Relaxed structures from a DFT study of C at the coincidence interface of Cu(111) with bcc Ta(110)

They can include metastable forms and reference structures, such as a clean host or a free molecule. Learned potentials proposed many of the starting structures, and made any amorphous part.

A periodic cell (CCu97Ta40), relaxed in r2SCAN with the first 24 atoms held:
138
Lattice="7.5846 4.379 0 -2.5282 8.7579 0 0.9129 1.7468 23.9855" pbc="T T T"
Ta 0.338 3.872 20.048
Ta 3.619 4.77 20.002
Ta 6.896 5.652 20.015
Ta 4.634 7.392 20.05
Ta -0.975 8.268 20.037
Ta 0.043 10.903 19.997
Ta 3.338 11.817 20.033
Ta 1.357 6.507 20.109
Ta 2.33 9.189 20.098
Ta 5.619 10.016 20.083
Cu 1.108 2.26 22.237
Cu 2.27 4.449 22.222
Cu 5.094 4.63 22.236
Cu 1.385 11.192 22.22
Cu 3.554 6.615 22.31
Cu 6.22 6.824 22.319
Cu 0.084 9.008 22.298
Cu 5.026 13.202 22.303
Cu 4.904 8.844 22.408
Cu 3.815 10.988 22.425
Cu 6.289 11.154 22.401
Cu 7.389 9.021 22.455
Cu 1.112 6.769 22.619
Cu 2.482 8.844 22.604
Cu 2.829 2.093 0.345
Cu 0.272 2.048 0.419
Cu 6.608 4.24 0.399
Cu 4.084 4.251 0.409
Cu -0.952 8.675 0.381
Cu 2.825 10.817 0.425
Cu 1.544 4.216 0.508
Cu 5.331 6.423 0.51
Cu 4.095 8.606 0.519
Cu 1.553 8.654 0.515
Cu 5.372 10.842 0.459
Cu -1.006 4.243 0.599
Cu 2.825 6.391 0.561
Cu 0.269 6.465 0.61
Cu 1.594 1.351 2.481
Cu 2.855 3.525 2.513
Cu 5.378 3.524 2.498
Cu 6.642 5.707 2.513
Cu 1.571 10.109 2.531
Cu 4.091 10.09 2.538
Cu 5.375 12.292 2.498
Cu 0.311 3.51 2.567
Cu -0.986 5.71 2.612
Cu 1.557 5.701 2.603
Cu 4.101 5.696 2.566
Cu 0.29 7.925 2.584
Cu 2.814 7.896 2.581
Cu 5.337 7.884 2.599
Cu 0.34 0.605 4.561
Cu 1.611 2.801 4.588
Cu 4.13 2.801 4.596
Cu 0.306 4.977 4.649
Cu 2.849 4.984 4.622
Cu 5.39 4.983 4.582
Cu -0.963 7.169 4.644
Cu 4.086 7.169 4.641
Cu 6.639 7.168 4.601
Cu 0.321 9.375 4.628
Cu 2.837 9.356 4.637
Cu 4.117 11.541 4.59
Cu 1.557 7.177 4.656
Cu 5.349 9.347 4.658
Cu 0.356 2.07 6.604
Cu 6.666 4.236 6.617
Cu 5.38 6.455 6.641
Cu 2.883 2.074 6.688
Cu 1.608 4.261 6.678
Cu 4.137 4.266 6.653
Cu 0.315 6.437 6.729
Cu 2.826 6.455 6.704
Cu -0.943 8.621 6.691
Cu 1.585 8.637 6.741
Cu 6.645 8.621 6.699
Cu 2.863 10.8 6.693
Cu 5.367 10.789 6.723
Cu 4.1 8.617 6.757
Cu 6.697 5.721 8.588
Cu 0.381 3.514 8.707
Cu 2.92 3.56 8.739
Cu 4.117 5.766 8.686
Cu -0.931 10.107 8.702
Cu 2.865 12.248 8.676
Cu -0.922 5.696 8.795
Cu 1.609 5.692 8.819
Cu 0.334 7.902 8.797
Cu 5.422 7.912 8.793
Cu 1.594 10.114 8.84
Cu 5.351 12.232 8.751
Cu 2.844 7.875 8.868
Cu 4.089 10.055 8.879
Cu 5.45 5.009 10.508
Cu 6.807 7.058 10.748
Cu 5.326 13.671 10.74
Cu 1.777 2.878 10.777
Cu -0.971 7.202 10.826
Cu 0.193 9.437 10.797
Cu 0.325 4.85 10.851
Cu 3.079 5.021 10.9
Cu 3.788 11.492 10.937
Cu 1.491 7.011 10.973
Cu 4.322 7.236 10.962
Cu 2.636 9.194 10.972
Cu 5.408 9.454 10.954
Ta 1.329 11.265 12.763
Ta 5.285 5.139 13.021
C 3.312 11.765 13.035
Ta 0.924 1.804 13.055
Ta 1.843 4.399 13.126
Ta 6.192 7.871 13.127
Ta 5.309 12.301 13.06
Ta -0.323 6.029 13.167
Ta 3.003 6.931 13.184
Ta 0.731 8.595 13.152
Ta 3.946 9.672 13.167
Ta 3.322 11.792 15.333
Ta 0.284 3.896 15.447
Ta 3.591 4.76 15.383
Ta 6.905 5.655 15.387
Ta 4.607 7.394 15.429
Ta 2.326 9.152 15.448
Ta 0.04 10.902 15.381
Ta 1.347 6.523 15.485
Ta -0.916 8.28 15.493
Ta 5.605 10.031 15.473
Ta 0.945 1.711 17.713
Ta 1.966 4.342 17.731
Ta 5.248 5.196 17.703
Ta 1.691 11.348 17.701
Ta 4.992 12.221 17.74
Ta -0.319 6.076 17.807
Ta 2.98 6.969 17.782
Ta 6.238 7.832 17.755
Ta 0.703 8.716 17.77
Ta 3.963 9.614 17.78

A periodic cell (Cu98Ta40), relaxed in r2SCAN with the first 24 atoms held:
138
Lattice="7.5846 4.379 0 -2.5282 8.7579 0 0.9129 1.7468 23.9855" pbc="T T T"
Ta 0.338 3.872 20.048
Ta 3.619 4.77 20.002
Ta 6.896 5.652 20.015
Ta 4.634 7.392 20.05
Ta -0.975 8.268 20.037
Ta 0.043 10.903 19.997
Ta 3.338 11.817 20.033
Ta 1.357 6.507 20.109
Ta 2.33 9.189 20.098
Ta 5.619 10.016 20.083
Cu 1.108 2.26 22.237
Cu 2.27 4.449 22.222
Cu 5.094 4.63 22.236
Cu 1.385 11.192 22.22
Cu 3.554 6.615 22.31
Cu 6.22 6.824 22.319
Cu 0.084 9.008 22.298
Cu 5.026 13.202 22.303
Cu 4.904 8.844 22.408
Cu 3.815 10.988 22.425
Cu 6.289 11.154 22.401
Cu 7.389 9.021 22.455
Cu 1.112 6.769 22.619
Cu 2.482 8.844 22.604
Cu 2.819 2.092 0.338
Cu 0.262 2.046 0.414
Cu 4.075 4.25 0.403
Cu 6.6 4.24 0.394
Cu -0.96 8.673 0.375
Cu 2.817 10.816 0.417
Cu 1.533 4.213 0.502
Cu 5.322 6.421 0.508
Cu 4.087 8.603 0.515
Cu 1.544 8.651 0.507
Cu 5.363 10.842 0.455
Cu -1.018 4.243 0.594
Cu 2.816 6.386 0.556
Cu 0.258 6.463 0.602
Cu 1.576 1.348 2.468
Cu 2.837 3.521 2.5
Cu 5.363 3.525 2.485
Cu 6.626 5.705 2.509
Cu 1.556 10.105 2.51
Cu 4.075 10.089 2.526
Cu 5.36 12.293 2.49
Cu 0.288 3.506 2.557
Cu -1.006 5.71 2.604
Cu 1.537 5.693 2.589
Cu 4.084 5.693 2.56
Cu 0.274 7.919 2.571
Cu 2.797 7.889 2.569
Cu 5.32 7.881 2.596
Cu 0.32 0.607 4.556
Cu 1.578 2.795 4.569
Cu 4.105 2.796 4.564
Cu 0.271 4.973 4.633
Cu 2.819 4.977 4.603
Cu 5.369 4.982 4.571
Cu -0.986 7.168 4.636
Cu 1.535 7.158 4.64
Cu 4.061 7.159 4.638
Cu 6.612 7.167 4.603
Cu 2.813 9.346 4.607
Cu 5.319 9.348 4.65
Cu 0.299 9.366 4.597
Cu 4.098 11.545 4.569
Cu 0.318 2.073 6.612
Cu 2.842 2.065 6.636
Cu 6.644 4.245 6.603
Cu 1.554 4.261 6.646
Cu 4.103 4.261 6.616
Cu 5.351 6.449 6.647
Cu 2.837 10.793 6.633
Cu 0.277 6.429 6.719
Cu 2.802 6.433 6.707
Cu -0.963 8.624 6.679
Cu 1.556 8.606 6.694
Cu 4.063 8.607 6.738
Cu 6.598 8.628 6.695
Cu 5.335 10.799 6.715
Cu 2.823 3.571 8.647
Cu 6.653 5.71 8.616
Cu 2.85 12.245 8.603
Cu 1.55 1.353 8.69
Cu 0.314 3.534 8.702
Cu 4.107 5.743 8.701
Cu 1.565 10.056 8.696
Cu -0.96 5.715 8.807
Cu 1.563 5.705 8.806
Cu 0.294 7.895 8.786
Cu 5.379 7.91 8.788
Cu 4.07 10.041 8.831
Cu 5.331 12.252 8.75
Cu 2.82 7.864 8.871
Cu 5.429 4.917 10.573
Cu 1.53 11.601 10.584
Cu 6.741 7.054 10.742
Cu 1.646 2.864 10.781
Cu 0.199 9.464 10.761
Cu 5.315 13.688 10.795
Cu 0.328 4.88 10.88
Cu 3.001 5.092 10.875
Cu -1.009 7.255 10.878
Cu 5.444 9.441 10.943
Cu 3.94 11.455 10.901
Cu 1.458 7.077 10.963
Cu 4.286 7.256 10.962
Cu 2.64 9.273 10.977
Ta 0.952 1.717 13.106
Ta 1.939 4.338 13.14
Ta 5.24 5.246 13.078
Ta 6.25 7.879 13.141
Ta 1.742 11.318 13.089
Ta -0.309 6.095 13.174
Ta 2.956 6.96 13.188
Ta 0.725 8.687 13.156
Ta 4.005 9.589 13.19
Ta 5.021 12.226 13.152
Ta 0.323 3.905 15.434
Ta 3.613 4.767 15.404
Ta 6.892 5.662 15.396
Ta -0.943 8.276 15.439
Ta 0.073 10.898 15.392
Ta 3.356 11.789 15.419
Ta 1.337 6.526 15.475
Ta 4.615 7.399 15.456
Ta 2.351 9.157 15.469
Ta 5.627 10.031 15.471
Ta 0.956 1.709 17.717
Ta 1.967 4.341 17.732
Ta 5.246 5.214 17.716
Ta 1.704 11.342 17.72
Ta 4.999 12.222 17.747
Ta -0.309 6.08 17.797
Ta 2.97 6.973 17.782
Ta 6.26 7.836 17.759
Ta 0.7 8.711 17.772
Ta 3.982 9.601 17.792

A slab (CCu98Ta40), relaxed in r2SCAN with the first 24 atoms held:
139
Lattice="7.5846 4.379 0 -2.5282 8.7579 0 0 0 34.55" pbc="T T F"
Ta 2.571 2.145 13.294
Ta 0.338 3.872 13.345
Ta 3.619 4.77 13.299
Ta 6.896 5.652 13.312
Ta 4.634 7.392 13.348
Ta -0.975 8.268 13.334
Ta 3.338 11.817 13.331
Ta 1.357 6.507 13.406
Ta 2.33 9.189 13.396
Ta 5.619 10.016 13.38
Cu 1.108 2.26 15.534
Cu 3.913 2.434 15.518
Cu 2.27 4.449 15.52
Cu 5.094 4.63 15.534
Cu 7.554 4.444 15.601
Cu 3.554 6.615 15.607
Cu 6.22 6.824 15.617
Cu 0.084 9.008 15.596
Cu -1.296 6.775 15.698
Cu 4.904 8.844 15.705
Cu 3.815 10.988 15.722
Cu -0.196 4.642 15.753
Cu 1.112 6.769 15.916
Cu 2.482 8.844 15.901
C 3.355 11.773 6.15
Ta 3.91 2.481 6.404
Ta -2.259 7.932 6.412
Ta 0.963 1.836 6.484
Ta 1.92 4.403 6.492
Ta 5.279 5.103 6.489
Ta -0.279 6.016 6.505
Ta 3.012 6.949 6.477
Ta 6.219 7.848 6.471
Ta 0.688 8.579 6.498
Ta 3.958 9.688 6.505
Ta 3.355 11.776 8.626
Ta 0.286 3.902 8.743
Ta 3.606 4.758 8.705
Ta 6.909 5.65 8.689
Ta 4.614 7.401 8.684
Ta 2.325 9.145 8.716
Ta 5.624 10.039 8.736
Ta 2.544 2.141 8.778
Ta 1.356 6.518 8.762
Ta -0.893 8.271 8.798
Ta 0.946 1.71 11.032
Ta 4.238 2.583 11.025
Ta 1.968 4.351 11.046
Ta 5.247 5.197 11.018
Ta 4.996 12.211 11.043
Ta -0.316 6.068 11.101
Ta 2.987 6.974 11.07
Ta 6.234 7.834 11.058
Ta 0.712 8.7 11.076
Ta 3.976 9.61 11.07
Cu 3.725 3.844 17.624
Cu -0.078 1.615 17.683
Cu 2.476 1.67 17.659
Cu 1.168 3.799 17.704
Cu 6.255 3.813 17.702
Cu 4.981 6.001 17.69
Cu -1.311 8.219 17.736
Cu 2.442 5.965 17.789
Cu 3.727 8.139 17.84
Cu 6.231 8.173 17.793
Cu 2.456 10.407 17.786
Cu 4.999 10.359 17.796
Cu -0.107 5.995 17.875
Cu 1.17 8.217 17.88
Cu 1.205 0.915 19.778
Cu -0.062 3.08 19.809
Cu 2.472 3.103 19.762
Cu 4.986 3.108 19.794
Cu 3.734 5.273 19.797
Cu 6.26 5.281 19.781
Cu 1.181 9.68 19.843
Cu 3.708 9.65 19.846
Cu 4.982 11.852 19.805
Cu -1.355 5.257 19.877
Cu 1.19 5.26 19.85
Cu 2.445 7.449 19.873
Cu 4.987 7.444 19.851
Cu -0.094 7.468 19.877
Cu 1.204 2.37 21.862
Cu 3.723 2.378 21.875
Cu -0.076 4.544 21.906
Cu 2.464 4.552 21.878
Cu 4.993 4.561 21.868
Cu 7.519 4.56 21.862
Cu -1.353 6.739 21.908
Cu 1.18 6.734 21.917
Cu 3.718 6.734 21.902
Cu 6.256 6.739 21.886
Cu -0.08 8.94 21.895
Cu 2.444 8.931 21.906
Cu 4.97 8.922 21.912
Cu 3.716 11.126 21.881
Cu -0.065 1.631 23.94
Cu 2.458 1.635 23.947
Cu 1.195 3.817 23.95
Cu 3.725 3.823 23.945
Cu 6.252 3.823 23.94
Cu -0.082 6.004 23.969
Cu 2.453 6.003 23.961
Cu 4.987 6.007 23.953
Cu -1.341 8.2 23.954
Cu 1.183 8.197 23.966
Cu 3.71 8.193 23.966
Cu 6.243 8.194 23.962
Cu 2.453 10.391 23.953
Cu 4.974 10.385 23.963
Cu 1.191 0.905 26.008
Cu -0.074 3.092 26.01
Cu 2.456 3.095 26.008
Cu 4.984 3.095 26.007
Cu -1.345 5.279 26.021
Cu 1.186 5.28 26.017
Cu 3.718 5.282 26.013
Cu 6.249 5.283 26.006
Cu -0.08 7.47 26.021
Cu 2.447 7.469 26.021
Cu 4.978 7.47 26.018
Cu 1.188 9.662 26.014
Cu 3.711 9.659 26.018
Cu 4.979 11.851 26.012
Cu 1.19 2.367 28.05
Cu 3.717 2.367 28.052
Cu -0.078 4.554 28.058
Cu 2.452 4.555 28.054
Cu 4.982 4.556 28.05
Cu 7.509 4.556 28.05
Cu -1.343 6.744 28.06
Cu 1.185 6.744 28.062
Cu 3.714 6.744 28.059
Cu 6.244 6.745 28.052
Cu -0.077 8.935 28.056
Cu 2.449 8.934 28.06
Cu 4.977 8.933 28.061
Cu 3.715 11.124 28.055

A slab (CCu98Ta40), relaxed in r2SCAN with the first 24 atoms held:
139
Lattice="7.5846 4.379 0 -2.5282 8.7579 0 0 0 34.55" pbc="T T F"
Ta 2.571 2.145 13.294
Ta 0.338 3.872 13.345
Ta 3.619 4.77 13.299
Ta 6.896 5.652 13.312
Ta 4.634 7.392 13.348
Ta -0.975 8.268 13.334
Ta 3.338 11.817 13.331
Ta 1.357 6.507 13.406
Ta 2.33 9.189 13.396
Ta 5.619 10.016 13.38
Cu 1.108 2.26 15.534
Cu 3.913 2.434 15.518
Cu 2.27 4.449 15.52
Cu 5.094 4.63 15.534
Cu 7.554 4.444 15.601
Cu 3.554 6.615 15.607
Cu 6.22 6.824 15.617
Cu 0.084 9.008 15.596
Cu -1.296 6.775 15.698
Cu 4.904 8.844 15.705
Cu 3.815 10.988 15.722
Cu -0.196 4.642 15.753
Cu 1.112 6.769 15.916
Cu 2.482 8.844 15.901
Ta 0.952 1.71 6.494
Ta 4.237 2.575 6.497
Ta 1.96 4.34 6.498
Ta 5.246 5.205 6.495
Ta -0.318 6.085 6.509
Ta 2.973 6.965 6.509
Ta 6.255 7.837 6.503
Ta 0.696 8.707 6.507
Ta 3.989 9.588 6.51
Ta 5 12.215 6.502
Ta 2.594 2.143 8.711
Ta 0.314 3.899 8.725
Ta 3.602 4.773 8.712
Ta 6.891 5.648 8.712
Ta 1.327 6.524 8.744
Ta 4.612 7.401 8.734
Ta -0.943 8.271 8.731
Ta 2.343 9.148 8.742
Ta 5.628 10.025 8.744
Ta 3.356 11.775 8.721
Ta 0.956 1.706 11.03
Ta 4.232 2.577 11.037
Ta 1.962 4.342 11.04
Ta 5.241 5.212 11.033
Ta -0.311 6.076 11.094
Ta 2.967 6.972 11.076
Ta 6.252 7.835 11.063
Ta 0.702 8.704 11.075
Ta 3.982 9.597 11.086
Ta 5.002 12.216 11.054
Cu 3.726 3.84 17.624
Cu -0.08 1.615 17.687
Cu 2.477 1.667 17.661
Cu 1.166 3.795 17.704
Cu 6.257 3.814 17.706
Cu 4.982 5.999 17.694
Cu -1.308 8.219 17.735
Cu 2.444 5.962 17.791
Cu 3.729 8.138 17.838
Cu 6.232 8.174 17.796
Cu 2.457 10.406 17.784
Cu 5.002 10.359 17.797
Cu -0.104 5.995 17.873
Cu 1.173 8.215 17.878
Cu 1.201 0.916 19.777
Cu -0.067 3.078 19.819
Cu 2.467 3.1 19.763
Cu 4.989 3.104 19.792
Cu 1.191 5.252 19.848
Cu 3.736 5.263 19.799
Cu 6.257 5.281 19.793
Cu 1.181 9.68 19.839
Cu 3.715 9.652 19.843
Cu 4.99 11.857 19.807
Cu -1.346 5.264 19.878
Cu 2.45 7.443 19.869
Cu 4.989 7.445 19.851
Cu -0.088 7.468 19.874
Cu 1.198 2.37 21.874
Cu 3.714 2.382 21.865
Cu -0.073 4.538 21.913
Cu 2.459 4.547 21.885
Cu 4.994 4.544 21.882
Cu 7.517 4.565 21.873
Cu -1.345 6.744 21.922
Cu 1.179 6.716 21.907
Cu 3.727 6.708 21.895
Cu 6.251 6.733 21.905
Cu -0.094 8.943 21.885
Cu 2.449 8.925 21.878
Cu 4.989 8.925 21.906
Cu 3.733 11.134 21.875
Cu 3.787 8.14 23.92
Cu 1.109 8.154 23.918
Cu 2.452 10.479 23.905
Cu -0.058 1.63 23.967
Cu 2.438 1.646 23.964
Cu 1.198 3.815 23.973
Cu 3.717 3.839 23.964
Cu 6.262 3.838 23.964
Cu -0.089 5.982 23.988
Cu 2.45 5.979 23.98
Cu 5.004 5.991 23.977
Cu -1.36 8.197 23.975
Cu 6.266 8.183 23.984
Cu 4.995 10.389 23.989
C 2.451 8.934 25.023
Cu -0.068 3.082 26.043
Cu 2.451 3.106 26.048
Cu 6.254 5.28 26.043
Cu 1.18 0.905 26.052
Cu 4.995 3.113 26.06
Cu -1.318 5.27 26.067
Cu 1.186 5.26 26.06
Cu 3.734 5.264 26.058
Cu 2.454 7.386 26.145
Cu -0.093 7.456 26.067
Cu 5.009 7.452 26.073
Cu 4.993 11.863 26.058
Cu 1.125 9.702 26.154
Cu 3.788 9.692 26.154
Cu 1.206 2.362 28.09
Cu 3.723 2.386 28.143
Cu -0.064 4.536 28.106
Cu 2.463 4.562 28.098
Cu 4.995 4.558 28.106
Cu 7.514 4.553 28.1
Cu -1.347 6.726 28.105
Cu 1.173 6.729 28.146
Cu 3.736 6.734 28.147
Cu 6.266 6.733 28.106
Cu -0.09 8.916 28.144
Cu 3.72 11.134 28.146
Cu 2.453 8.929 28.202
Cu 4.999 8.916 28.152

A slab (CCu98Ta40), relaxed in r2SCAN with the first 24 atoms held:
139
Lattice="7.5846 4.379 0 -2.5282 8.7579 0 0 0 34.55" pbc="T T F"
Ta 2.571 2.145 13.294
Ta 0.338 3.872 13.345
Ta 3.619 4.77 13.299
Ta 6.896 5.652 13.312
Ta 4.634 7.392 13.348
Ta -0.975 8.268 13.334
Ta 3.338 11.817 13.331
Ta 1.357 6.507 13.406
Ta 2.33 9.189 13.396
Ta 5.619 10.016 13.38
Cu 1.108 2.26 15.534
Cu 3.913 2.434 15.518
Cu 2.27 4.449 15.52
Cu 5.094 4.63 15.534
Cu 7.554 4.444 15.601
Cu 3.554 6.615 15.607
Cu 6.22 6.824 15.617
Cu 0.084 9.008 15.596
Cu -1.296 6.775 15.698
Cu 4.904 8.844 15.705
Cu 3.815 10.988 15.722
Cu -0.196 4.642 15.753
Cu 1.112 6.769 15.916
Cu 2.482 8.844 15.901
Ta 0.95 1.712 6.494
Ta 4.236 2.576 6.497
Ta 1.959 4.342 6.498
Ta 5.245 5.206 6.495
Ta -0.32 6.086 6.51
Ta 2.972 6.966 6.509
Ta 6.254 7.838 6.503
Ta 0.694 8.709 6.507
Ta 3.988 9.589 6.51
Ta 4.999 12.216 6.502
Ta 2.593 2.144 8.711
Ta 0.313 3.9 8.725
Ta 3.601 4.774 8.712
Ta 6.89 5.649 8.712
Ta 1.326 6.526 8.744
Ta 4.612 7.402 8.734
Ta -0.944 8.273 8.731
Ta 2.342 9.149 8.742
Ta 5.626 10.026 8.744
Ta 3.355 11.776 8.721
Ta 0.956 1.706 11.03
Ta 4.232 2.579 11.037
Ta 1.962 4.342 11.04
Ta 5.24 5.212 11.033
Ta -0.312 6.077 11.094
Ta 2.966 6.974 11.077
Ta 6.252 7.835 11.064
Ta 0.701 8.705 11.075
Ta 3.981 9.598 11.086
Ta 5.001 12.218 11.054
Cu 3.727 3.846 17.62
Cu -0.074 1.616 17.682
Cu 2.478 1.67 17.659
Cu 1.169 3.801 17.706
Cu 6.258 3.814 17.698
Cu 4.983 6.002 17.689
Cu -1.308 8.218 17.737
Cu 2.442 5.967 17.792
Cu 3.727 8.14 17.842
Cu 6.231 8.174 17.794
Cu 2.458 10.406 17.786
Cu 5.002 10.357 17.797
Cu -0.107 5.997 17.879
Cu 1.171 8.216 17.882
Cu 1.21 0.916 19.777
Cu -0.059 3.081 19.808
Cu 2.476 3.105 19.757
Cu 4.988 3.111 19.787
Cu 3.735 5.277 19.795
Cu 6.264 5.284 19.774
Cu 3.708 9.649 19.848
Cu 1.186 9.68 19.845
Cu 4.984 11.852 19.801
Cu -1.354 5.256 19.881
Cu 1.191 5.263 19.856
Cu 4.988 7.445 19.852
Cu -0.089 7.47 19.884
Cu 2.446 7.452 19.881
Cu 1.215 2.37 21.855
Cu 3.731 2.379 21.869
Cu -0.074 4.54 21.909
Cu 2.468 4.553 21.878
Cu 4.997 4.563 21.858
Cu 7.525 4.56 21.853
Cu -1.351 6.738 21.905
Cu 1.185 6.735 21.935
Cu 3.719 6.732 21.91
Cu 6.257 6.737 21.883
Cu -0.07 8.938 21.905
Cu 2.447 8.929 21.921
Cu 4.97 8.916 21.915
Cu 3.717 11.126 21.873
Cu -0.053 1.643 23.918
Cu 2.478 1.646 23.945
Cu 1.201 3.827 23.943
Cu 3.733 3.824 23.94
Cu 6.253 3.828 23.92
Cu -1.338 8.206 23.947
Cu -0.093 6.012 23.966
Cu 2.46 6.003 23.985
Cu 4.985 6.002 23.959
Cu 1.196 8.203 24.003
Cu 3.71 8.181 23.982
Cu 6.235 8.189 23.967
Cu 2.455 10.393 23.957
Cu 4.965 10.387 23.952
Cu 1.233 0.922 25.972
Cu -0.07 3.108 25.995
Cu 2.455 3.11 26.004
Cu 5.012 3.09 25.999
Cu 3.729 5.229 26.047
Cu -1.391 5.279 26.001
Cu 1.14 5.301 25.999
Cu 6.304 5.285 25.968
Cu 4.964 7.417 26.046
Cu -0.084 7.495 26.026
Cu 3.706 9.63 26.009
Cu 4.981 11.85 25.994
Cu 2.47 7.434 26.079
Cu 1.215 9.708 26.063
Cu 0.139 0.139 28.017
Cu 1.165 2.333 28.031
Cu -0.275 4.538 28.041
Cu 6.285 6.723 28.042
Cu 3.786 11.03 28.037
Cu 5.411 4.497 28.089
Cu 2.04 4.557 28.117
Cu -1.337 6.717 28.056
Cu 1.123 6.786 28.071
Cu 4.893 8.822 28.063
Cu 2.456 8.915 28.077
Cu 0.018 9.006 28.067
Cu 3.728 2.623 28.168
Cu 3.714 6.5 28.221
C 3.731 4.564 28.7

A slab (CCu98Ta40), relaxed in r2SCAN with the first 24 atoms held:
139
Lattice="7.5846 4.379 0 -2.5282 8.7579 0 0 0 34.55" pbc="T T F"
Ta 2.571 2.145 13.294
Ta 0.338 3.872 13.345
Ta 3.619 4.77 13.299
Ta 6.896 5.652 13.312
Ta 4.634 7.392 13.348
Ta -0.975 8.268 13.334
Ta 3.338 11.817 13.331
Ta 1.357 6.507 13.406
Ta 2.33 9.189 13.396
Ta 5.619 10.016 13.38
Cu 1.108 2.26 15.534
Cu 3.913 2.434 15.518
Cu 2.27 4.449 15.52
Cu 5.094 4.63 15.534
Cu 7.554 4.444 15.601
Cu 3.554 6.615 15.607
Cu 6.22 6.824 15.617
Cu 0.084 9.008 15.596
Cu -1.296 6.775 15.698
Cu 4.904 8.844 15.705
Cu 3.815 10.988 15.722
Cu -0.196 4.642 15.753
Cu 1.112 6.769 15.916
Cu 2.482 8.844 15.901
Ta 0.95 1.712 6.494
Ta 4.236 2.577 6.498
Ta 1.959 4.341 6.498
Ta 5.245 5.207 6.495
Ta -0.32 6.087 6.51
Ta 2.972 6.966 6.509
Ta 6.254 7.839 6.503
Ta 0.694 8.709 6.507
Ta 3.988 9.589 6.51
Ta 4.999 12.217 6.502
Ta 2.593 2.144 8.711
Ta 0.313 3.901 8.725
Ta 3.601 4.774 8.712
Ta 6.89 5.65 8.712
Ta 1.326 6.526 8.744
Ta 4.611 7.403 8.733
Ta -0.944 8.273 8.731
Ta 2.342 9.15 8.742
Ta 5.626 10.027 8.744
Ta 3.354 11.777 8.722
Ta 0.956 1.707 11.03
Ta 4.232 2.579 11.037
Ta 1.961 4.342 11.04
Ta 5.24 5.213 11.033
Ta -0.312 6.076 11.094
Ta 2.966 6.973 11.076
Ta 6.252 7.836 11.063
Ta 0.701 8.705 11.075
Ta 3.981 9.597 11.087
Ta 5.001 12.217 11.055
Cu 3.727 3.846 17.623
Cu -0.076 1.618 17.681
Cu 2.479 1.673 17.658
Cu 1.17 3.804 17.706
Cu 6.258 3.815 17.703
Cu 4.982 6.004 17.69
Cu -1.309 8.22 17.736
Cu 2.443 5.969 17.792
Cu 3.727 8.141 17.842
Cu 6.231 8.175 17.792
Cu 2.458 10.41 17.785
Cu 5 10.361 17.796
Cu -0.105 5.997 17.878
Cu 1.171 8.22 17.883
Cu 1.208 0.921 19.773
Cu -0.059 3.086 19.806
Cu 2.476 3.109 19.761
Cu 4.99 3.113 19.791
Cu 3.737 5.277 19.794
Cu 6.263 5.285 19.778
Cu 1.185 9.687 19.846
Cu 3.707 9.654 19.847
Cu 4.986 11.852 19.808
Cu -1.354 5.26 19.877
Cu 1.193 5.266 19.857
Cu 4.988 7.449 19.852
Cu -0.092 7.472 19.88
Cu 2.444 7.454 19.878
Cu 1.211 2.377 21.856
Cu 3.728 2.388 21.878
Cu -0.072 4.548 21.907
Cu 2.469 4.559 21.883
Cu 4.997 4.562 21.867
Cu 7.524 4.559 21.855
Cu -1.349 6.738 21.915
Cu 1.179 6.739 21.93
Cu 3.719 6.735 21.901
Cu 6.258 6.744 21.877
Cu -0.078 8.948 21.892
Cu 2.443 8.934 21.913
Cu 4.97 8.927 21.914
Cu 3.718 11.127 21.881
Cu -0.059 1.639 23.908
Cu 6.257 3.829 23.938
Cu 4.989 6.017 23.948
Cu 2.465 1.647 23.95
Cu 1.203 3.831 23.954
Cu 3.731 3.838 23.954
Cu -0.081 6.004 23.981
Cu 2.454 6.017 23.966
Cu -1.335 8.203 23.957
Cu 1.175 8.207 23.974
Cu 3.709 8.2 23.968
Cu 6.245 8.2 23.96
Cu 2.452 10.4 23.952
Cu 4.974 10.392 23.969
Cu 1.219 0.896 26.003
Cu -0.061 3.119 26.004
Cu 2.492 3.117 26.022
Cu 5.003 3.101 26.01
Cu -1.341 5.271 26.028
Cu 1.199 5.288 26.03
Cu 3.731 5.302 26.017
Cu 6.242 5.28 25.997
Cu -0.079 7.466 26.035
Cu 2.439 7.476 26.023
Cu 4.959 7.49 26.026
Cu 1.192 9.669 26.024
Cu 3.704 9.663 26.012
Cu 4.988 11.826 26.024
C -0.06 1.64 27.327
Cu 3.782 2.377 28.078
Cu -0.057 4.571 28.09
Cu 2.495 4.599 28.08
Cu 4.97 4.554 28.077
Cu -1.321 6.689 28.096
Cu 1.179 6.737 28.078
Cu 3.673 6.776 28.084
Cu -0.036 8.91 28.096
Cu 2.438 8.931 28.068
Cu 4.947 8.961 28.086
Cu 3.716 11.085 28.079
Cu 1.374 2.453 28.211
Cu 7.527 4.367 28.204
Cu 6.091 6.84 28.209
